Relaxed structures from a DFT study of these cases:
- interstitial N in TaC (Fm-3m)
- a neutral C vacancy in TaC (Fm-3m)
- N trapped at a vacancy of C in TaC (Fm-3m)
- a neutral Ta vacancy in TaC (Fm-3m)
- N trapped at a vacancy of Ta in TaC (Fm-3m)
- N migration by the interstitial mechanism in TaC (Fm-3m)

They can include metastable forms, forms that only their symmetry keeps from distorting, and reference structures, such as a clean host or a free molecule. Many lattices were held, and may come from another functional. Learned potentials proposed many of the starting structures, and made any amorphous part.

A supercell (64 C, 1 N and 64 Ta atoms), relaxed in r2SCAN:
129
Lattice="0 8.9341 8.9341 8.9341 0 8.9341 8.9341 8.9341 0" pbc="T T T"
Ta 4.451 4.451 0.033
C 2.041 2.039 2.039
C 4.533 4.532 2.227
C 6.702 6.701 2.233
Ta 6.698 8.932 2.232
C 8.91 8.909 2.233
N 2.816 2.815 2.816
Ta 4.451 0.032 4.452
C 4.533 2.227 4.532
Ta 0.033 4.451 4.451
C 2.228 4.532 4.532
Ta 4.49 4.489 4.489
C 6.712 4.466 4.466
C 4.466 6.711 4.466
Ta 6.694 6.692 4.483
C 8.932 6.696 4.47
Ta 11.177 6.709 4.471
C 6.696 8.931 4.47
Ta 8.939 8.937 4.475
C 11.16 8.931 4.46
Ta 6.71 11.177 4.471
C 8.932 11.159 4.46
Ta 11.115 11.114 4.627
C 6.702 2.232 6.702
C 4.466 4.466 6.712
Ta 6.694 4.482 6.692
C 8.932 4.469 6.696
Ta 11.177 4.471 6.71
C 2.233 6.701 6.702
Ta 4.483 6.692 6.693
C 6.705 6.705 6.705
Ta 8.924 6.697 6.697
C 11.168 6.695 6.695
Ta 2.233 8.932 6.697
C 4.47 8.931 6.696
Ta 6.697 8.924 6.698
C 8.929 8.929 6.706
Ta 11.178 8.912 6.728
C 13.404 8.93 6.7
Ta 4.471 11.177 6.71
C 6.696 11.168 6.695
Ta 8.913 11.177 6.728
C 11.17 11.169 6.737
Ta 13.417 11.171 6.725
C 8.93 13.403 6.7
Ta 11.171 13.416 6.725
C 8.91 2.232 8.91
C 6.696 4.469 8.932
Ta 8.939 4.474 8.937
C 11.16 4.46 8.931
C 4.47 6.696 8.932
Ta 6.697 6.697 8.924
C 8.93 6.706 8.929
Ta 11.178 6.728 8.912
C 13.404 6.699 8.93
C 2.233 8.909 8.91
Ta 4.476 8.937 8.937
C 6.707 8.929 8.929
Ta 8.929 8.93 8.931
C 11.167 8.939 8.939
Ta 13.406 8.94 8.94
C 15.628 8.927 8.927
C 4.46 11.159 8.931
Ta 6.729 11.177 8.913
C 8.94 11.166 8.939
Ta 11.162 11.162 8.93
C 13.397 11.163 8.94
Ta 15.632 11.166 8.933
C 6.7 13.403 8.93
Ta 8.941 13.404 8.94
C 11.164 13.396 8.94
Ta 13.394 13.394 8.94
C 8.928 15.627 8.927
Ta 11.167 15.631 8.932
Ta 11.115 4.626 11.114
Ta 4.626 11.113 11.114
Ta 17.746 11.115 11.116
Ta 11.116 17.745 11.116
Ta 6.71 4.47 11.177
C 8.932 4.46 11.159
Ta 4.471 6.709 11.177
C 6.696 6.695 11.168
Ta 8.913 6.728 11.178
C 11.17 6.736 11.169
Ta 13.417 6.725 11.172
C 4.46 8.931 11.16
Ta 6.729 8.912 11.178
C 8.94 8.939 11.167
Ta 11.162 8.929 11.163
C 13.397 8.939 11.164
C 6.737 11.169 11.169
Ta 8.93 11.162 11.163
C 11.168 11.168 11.168
Ta 13.417 11.162 11.162
C 15.593 11.171 11.172
Ta 6.725 13.416 11.172
C 8.94 13.396 11.164
Ta 11.163 13.417 11.162
C 13.402 13.402 11.173
Ta 8.933 15.631 11.166
C 11.172 15.592 11.172
C 8.93 6.699 13.403
Ta 11.171 6.725 13.417
C 6.7 8.93 13.403
Ta 8.941 8.94 13.404
C 11.164 8.939 13.396
Ta 13.394 8.939 13.395
Ta 6.725 11.171 13.416
C 8.94 11.163 13.396
Ta 11.163 11.162 13.417
C 13.402 11.172 13.402
Ta 8.939 13.394 13.395
C 11.173 13.402 13.402
Ta 13.393 13.391 13.392
C 15.635 13.402 13.402
C 13.403 15.634 13.402
Ta 15.627 15.625 13.412
C 8.928 8.927 15.628
Ta 8.933 11.166 15.632
C 11.172 11.171 15.592
C 13.403 13.402 15.634
Ta 15.627 13.412 15.626
Ta 13.413 15.626 15.626
C 15.634 15.633 15.633
Ta 17.852 15.627 15.627
Ta 15.627 17.851 15.627
Ta 11.116 11.116 17.745
Ta 15.627 15.627 17.852
Ta 17.851 17.851 17.852

A supercell (63 C, 1 N and 64 Ta atoms), relaxed in r2SCAN:
128
Lattice="0 8.9341 8.9341 8.9341 0 8.9341 8.9341 8.9341 0" pbc="T T T"
Ta 0.009 0.01 0.01
Ta 4.458 4.458 0.011
N 2.235 2.234 2.233
C 4.461 4.46 2.232
C 6.7 6.7 2.233
C 8.939 8.94 2.233
Ta 4.458 0.011 4.458
C 4.461 2.233 4.461
Ta 0.011 4.458 4.458
C 2.233 4.46 4.461
Ta 4.456 4.456 4.456
C 6.701 4.468 4.468
C 4.468 6.701 4.468
Ta 6.698 6.699 4.48
C 8.933 6.699 4.469
C 6.699 8.933 4.469
Ta 8.942 8.942 4.456
C 11.167 8.939 4.462
C 8.939 11.167 4.462
Ta 11.166 11.164 4.538
C 6.7 2.233 6.7
C 4.468 4.468 6.701
Ta 6.698 4.479 6.698
C 8.933 4.468 6.7
C 2.233 6.7 6.701
Ta 4.479 6.697 6.699
C 6.701 6.701 6.701
Ta 8.922 6.702 6.703
C 11.167 6.7 6.701
C 4.468 8.933 6.7
Ta 6.702 8.921 6.703
C 8.933 8.933 6.701
Ta 11.165 8.941 6.694
C 13.401 8.932 6.701
C 6.7 11.167 6.7
Ta 8.942 11.165 6.695
C 11.167 11.167 6.703
Ta 13.392 11.17 6.699
C 8.932 13.401 6.701
Ta 11.169 13.393 6.699
C 8.939 2.233 8.94
C 6.699 4.468 8.933
Ta 8.942 4.455 8.943
C 11.167 4.461 8.941
C 4.468 6.699 8.933
Ta 6.702 6.702 8.922
C 8.933 6.7 8.933
Ta 11.165 6.695 8.942
C 13.401 6.701 8.932
C 2.232 8.938 8.941
Ta 4.455 8.942 8.943
C 6.7 8.932 8.933
Ta 8.942 8.942 8.943
C 11.167 8.933 8.933
Ta 13.394 8.938 8.939
C 15.633 8.932 8.933
C 4.461 11.167 8.94
Ta 6.693 11.164 8.942
C 8.932 11.167 8.933
Ta 11.169 11.168 8.902
C 13.402 11.167 8.933
Ta 15.635 11.164 8.943
C 6.701 13.401 8.932
Ta 8.938 13.393 8.939
C 11.167 13.402 8.933
Ta 13.396 13.396 8.941
C 8.932 15.633 8.933
Ta 11.165 15.636 8.942
C 8.94 4.461 11.167
Ta 11.165 4.537 11.167
C 6.7 6.7 11.168
Ta 8.942 6.693 11.165
C 11.167 6.703 11.168
Ta 13.392 6.697 11.169
C 4.461 8.939 11.168
Ta 6.695 8.942 11.165
C 8.932 8.932 11.168
Ta 11.168 8.901 11.169
C 13.401 8.933 11.168
Ta 15.635 8.942 11.165
Ta 4.536 11.167 11.166
C 6.702 11.167 11.168
Ta 8.902 11.169 11.168
C 11.167 11.167 11.168
Ta 13.433 11.167 11.166
C 15.632 11.167 11.168
Ta 17.797 11.17 11.168
Ta 6.698 13.392 11.17
C 8.932 13.401 11.168
Ta 11.165 13.434 11.167
C 13.402 13.402 11.167
Ta 15.641 13.393 11.17
Ta 8.942 15.634 11.165
C 11.167 15.632 11.168
Ta 13.392 15.639 11.17
Ta 11.168 17.797 11.169
C 8.932 6.701 13.402
Ta 11.169 6.699 13.393
C 6.701 8.932 13.402
Ta 8.938 8.938 13.393
C 11.167 8.933 13.402
Ta 13.396 8.941 13.396
Ta 6.698 11.169 13.393
C 8.933 11.167 13.402
Ta 11.166 11.165 13.434
C 13.402 11.167 13.402
Ta 15.64 11.169 13.393
Ta 8.941 13.396 13.396
C 11.167 13.402 13.402
Ta 13.392 13.392 13.393
C 15.634 13.402 13.402
Ta 11.17 15.641 13.393
C 13.402 15.634 13.402
Ta 15.632 15.633 13.413
C 8.932 8.932 15.634
Ta 11.164 8.942 15.636
Ta 8.942 11.165 15.637
C 11.167 11.167 15.632
Ta 13.392 11.17 15.641
Ta 11.17 13.392 15.64
C 13.401 13.402 15.635
Ta 15.632 13.413 15.632
Ta 13.412 15.631 15.633
C 15.633 15.633 15.634
Ta 17.855 15.636 15.636
Ta 15.636 17.855 15.636
Ta 11.169 11.168 17.798
Ta 15.636 15.637 17.855

A supercell (64 C, 1 N and 63 Ta atoms), relaxed in r2SCAN:
128
Lattice="0 8.9341 8.9341 8.9341 0 8.9341 8.9341 8.9341 0" pbc="T T T"
Ta 2.162 2.174 0.011
Ta 4.436 4.439 0.002
Ta 2.163 0.011 2.173
C 2.228 2.228 2.232
Ta 2.234 4.455 2.248
C 4.464 4.47 2.228
Ta 6.691 4.481 2.215
C 6.707 6.696 2.238
Ta 6.764 8.909 2.232
C 8.987 8.944 2.38
Ta 6.694 6.72 4.45
C 4.463 2.235 4.462
Ta 6.694 2.239 4.473
Ta 2.237 2.252 4.456
C 2.228 4.468 4.467
Ta 4.464 4.474 4.464
C 6.702 4.472 4.461
Ta 8.932 4.457 4.477
Ta 2.231 6.685 4.477
C 4.464 6.706 4.466
C 8.931 6.698 4.466
Ta 4.438 8.928 4.49
C 6.695 8.935 4.459
Ta 8.951 8.941 4.537
C 11.171 8.932 4.474
Ta 13.366 8.934 4.467
Ta 6.698 11.149 4.479
C 8.933 11.169 4.469
Ta 8.93 13.392 4.476
Ta 4.47 2.236 6.693
C 6.695 2.24 6.692
Ta 2.234 4.472 6.685
C 4.464 4.473 6.7
Ta 6.7 4.466 6.694
C 8.933 4.462 6.699
C 2.228 6.7 6.704
Ta 4.472 6.708 6.711
C 6.693 6.704 6.698
Ta 8.924 6.711 6.705
C 11.173 6.696 6.702
C 4.451 8.934 6.702
Ta 6.716 8.942 6.684
C 8.938 8.931 6.726
Ta 11.158 8.927 6.725
C 13.395 8.936 6.688
Ta 4.466 11.16 6.701
C 6.694 11.173 6.697
Ta 8.928 11.152 6.724
C 11.169 11.17 6.697
Ta 6.699 13.397 6.717
C 8.934 13.4 6.7
Ta 8.925 2.18 6.759
C 8.922 2.288 8.937
Ta 6.735 2.367 8.912
C 6.695 4.486 8.934
Ta 8.952 4.531 8.921
C 11.164 4.465 8.934
C 4.459 6.707 8.935
Ta 6.711 6.662 8.945
C 8.937 6.72 8.939
Ta 11.153 6.715 8.921
C 13.395 6.688 8.931
Ta 2.159 6.767 8.927
C 2.279 8.932 8.937
C 6.708 8.929 8.94
Ta 8.893 8.929 8.938
C 11.167 8.927 8.94
Ta 13.419 8.946 8.923
Ta 4.542 8.953 8.916
C 15.481 8.993 8.875
C 8.939 11.143 8.936
Ta 11.161 11.144 8.949
C 4.456 11.166 8.934
Ta 6.715 11.181 8.92
C 13.398 11.179 8.932
Ta 8.956 13.332 8.925
C 6.695 13.408 8.934
C 11.171 13.399 8.933
Ta 13.367 13.401 8.931
C 8.984 15.491 8.925
Ta 6.765 15.639 8.959
N 16.689 8.641 9.234
Ta 8.939 2.198 11.121
C 8.938 8.929 11.15
Ta 11.159 8.949 11.15
Ta 8.928 11.165 11.149
Ta 6.7 4.483 11.168
C 8.931 4.463 11.169
Ta 4.449 6.709 11.156
C 6.694 6.704 11.166
Ta 8.944 6.702 11.165
C 11.173 6.7 11.168
Ta 13.391 6.71 11.155
C 4.461 8.932 11.16
Ta 6.709 8.928 11.208
C 13.396 8.937 11.178
Ta 4.462 11.159 11.167
C 6.694 11.17 11.164
C 11.172 11.165 11.172
Ta 13.408 11.164 11.17
C 15.641 11.157 11.156
C 8.931 13.402 11.168
Ta 11.177 13.38 11.184
C 13.402 13.404 11.166
Ta 8.967 15.641 11.158
C 11.168 15.635 11.168
Ta 8.952 8.945 13.341
Ta 6.699 6.701 13.384
C 8.934 6.699 13.405
C 6.696 8.937 13.381
C 11.164 8.931 13.406
C 8.931 11.167 13.404
Ta 11.169 11.181 13.388
C 13.399 11.165 13.402
C 11.164 13.399 13.403
Ta 13.401 13.402 13.402
C 15.636 13.398 13.402
Ta 11.176 15.615 13.418
C 13.401 15.636 13.397
Ta 6.732 8.948 15.499
C 8.918 8.934 15.581
C 11.158 11.165 15.636
Ta 11.166 13.405 15.621
C 13.4 13.399 15.638
Ta 13.413 15.636 15.64
C 15.639 15.646 15.646
Ta 11.089 8.93 15.697
Ta 17.862 15.676 15.673

A supercell (64 C, 1 N and 63 Ta atoms), relaxed in r2SCAN:
128
Lattice="0 8.9341 8.9341 8.9341 0 8.9341 8.9341 8.9341 0" pbc="T T T"
C 8.924 8.95 1.842
C 2.236 2.23 2.23
C 4.467 4.466 2.235
C 6.698 6.696 2.233
Ta 11.143 8.93 2.243
Ta 6.706 6.706 4.449
Ta 11.162 6.716 4.448
C 11.157 8.935 4.441
C 4.466 2.235 4.466
C 2.232 4.465 4.465
Ta 4.47 4.465 4.465
C 6.7 4.466 4.466
Ta 8.928 4.48 4.48
C 4.47 6.699 4.466
C 8.933 6.71 4.454
Ta 4.471 8.936 4.476
C 6.7 8.937 4.475
Ta 8.925 8.933 4.49
Ta 13.392 8.938 4.482
C 8.931 11.169 4.473
Ta 11.163 11.157 4.455
C 6.698 2.234 6.696
Ta 11.162 4.447 6.716
C 4.469 4.466 6.698
Ta 6.706 4.451 6.706
C 8.933 4.454 6.709
C 2.235 6.702 6.702
Ta 4.468 6.715 6.715
C 6.701 6.69 6.689
Ta 8.94 6.688 6.688
C 11.176 6.691 6.69
Ta 13.403 6.718 6.719
C 4.459 8.932 6.704
Ta 6.711 8.939 6.683
C 8.944 8.926 6.674
Ta 11.174 8.938 6.65
C 13.418 8.933 6.71
Ta 4.452 11.149 6.726
Ta 13.407 11.148 6.722
C 6.694 11.172 6.698
Ta 8.939 11.156 6.682
C 11.176 11.169 6.691
Ta 6.703 13.402 6.708
C 8.936 13.403 6.7
Ta 11.166 13.4 6.704
Ta 0.006 6.753 6.753
C 8.924 1.842 8.95
Ta 11.144 2.243 8.931
C 11.158 4.441 8.935
Ta 4.471 4.475 8.935
C 6.7 4.476 8.937
Ta 8.925 4.491 8.932
Ta 13.392 4.481 8.938
C 4.458 6.704 8.932
Ta 6.711 6.683 8.94
C 8.944 6.675 8.925
Ta 11.175 6.651 8.938
C 13.418 6.71 8.932
N 2.368 8.925 8.923
Ta 4.547 8.924 8.923
C 6.73 8.921 8.921
Ta 8.929 8.939 8.939
C 11.198 8.926 8.926
Ta 13.367 8.934 8.934
C 8.95 11.141 8.924
C 4.463 11.162 8.934
Ta 6.712 11.158 8.931
Ta 11.188 11.197 8.933
C 13.394 11.169 8.937
Ta 15.585 11.217 8.936
Ta 8.93 13.337 8.932
C 6.701 13.394 8.936
C 11.165 13.417 8.931
Ta 6.753 15.631 8.932
C 8.939 15.575 8.927
Ta 11.1 15.627 8.927
C 16.007 8.955 8.955
C 17.304 9.494 9.493
Ta 4.452 6.727 11.148
Ta 13.407 6.723 11.147
C 8.95 8.924 11.141
Ta 4.462 11.141 11.141
Ta 8.944 15.635 11.123
C 8.931 4.474 11.169
Ta 11.163 4.455 11.156
C 6.694 6.698 11.171
Ta 8.939 6.682 11.156
C 11.176 6.692 11.169
C 4.462 8.935 11.161
Ta 6.712 8.931 11.157
Ta 11.189 8.933 11.197
C 13.394 8.937 11.169
Ta 15.585 8.937 11.216
C 6.698 11.171 11.171
Ta 8.933 11.163 11.162
C 11.168 11.171 11.171
Ta 13.395 11.159 11.159
C 15.622 11.183 11.183
Ta 17.865 11.214 11.214
Ta 6.709 13.403 11.161
C 8.931 13.395 11.165
Ta 11.157 13.413 11.157
C 13.395 13.407 11.172
Ta 15.628 13.409 11.172
C 11.165 15.642 11.155
Ta 8.93 8.933 13.336
Ta 6.704 6.708 13.4
C 8.936 6.7 13.403
Ta 11.165 6.704 13.4
C 6.701 8.936 13.394
C 11.165 8.931 13.417
Ta 6.709 11.161 13.404
C 8.931 11.166 13.395
Ta 11.157 11.158 13.412
C 13.395 11.173 13.407
Ta 15.628 11.172 13.409
C 11.162 13.402 13.402
Ta 13.401 13.406 13.405
C 15.628 13.406 13.406
Ta 17.858 13.408 13.408
C 13.398 15.637 13.401
Ta 6.754 8.932 15.631
C 8.939 8.926 15.575
Ta 11.1 8.927 15.628
Ta 8.944 11.123 15.636
C 11.165 11.155 15.641
C 13.398 13.402 15.636
C 15.64 15.636 15.636
